Relaxed structures: Pm-3m TmTl(110) on P21/m HfS3(001)

1 cell of TmTl(110) on 1 of HfS3(001), with [001] along [010]; the film is strained by −2.8% and −3.1% in the plane and +3.2% along its normal. The learned potential PET-MAD placed the film on the substrate, for up to three pairs of terminations. DFT then relaxed up to 6 Å on each side of the interface, with the rest of the substrate held and the rest of the film rigid, and the same atoms of each slab alone.

The interface (6 Hf, 18 S, 5 Tl and 5 Tm atoms), relaxed in r2SCAN+rVV10:
34
Lattice="3.5909 0 0 0 5.0957 0 0 0 51.2" pbc="T T F"
S 0.893 1.917 6.801
S 0.899 4.937 6.791
Hf 2.691 0.877 8.35
S 2.692 3.425 9.251
S 0.897 0.874 10.198
Hf 0.898 3.424 11.096
S 2.693 2.38 12.641
S 2.693 4.452 12.656
S 0.898 1.025 15.699
S 0.898 3.098 15.714
Hf 2.693 2.054 17.259
S 2.693 4.603 18.161
S 0.898 2.053 19.113
Hf 0.898 4.602 20.014
S 2.693 0.535 21.575
S 2.693 3.558 21.559
S 0.898 2.203 24.617
S 0.898 4.276 24.633
Hf 2.693 3.232 26.178
S 2.692 0.686 27.098
S 0.897 3.234 28.037
Hf 0.897 0.687 28.947
S 2.692 1.947 30.502
S 2.691 4.524 30.502
Tm 0.894 0.688 32.221
Tl 2.68 3.237 33.474
Tl 2.681 0.691 35.521
Tm 0.884 3.239 35.993
Tm 0.882 0.693 38.529
Tl 2.678 3.24 38.529
Tl 2.675 0.703 41.324
Tm 0.878 3.25 41.281
Tm 0.875 0.706 44.109
Tl 2.67 3.253 44.191

The strained slab of Pm-3m TmTl(110) alone (5 Tl and 5 Tm atoms), relaxed in r2SCAN+rVV10:
10
Lattice="3.5909 0 0 0 5.0957 0 0 0 25.6" pbc="T T F"
Tl 2.664 3.282 7.166
Tm 0.869 0.732 7.382
Tl 2.666 0.71 10.103
Tm 0.871 3.258 10.063
Tm 0.873 0.695 12.8
Tl 2.669 3.243 12.8
Tl 2.666 0.705 15.595
Tm 0.869 3.252 15.552
Tm 0.866 0.709 18.379
Tl 2.661 3.255 18.461
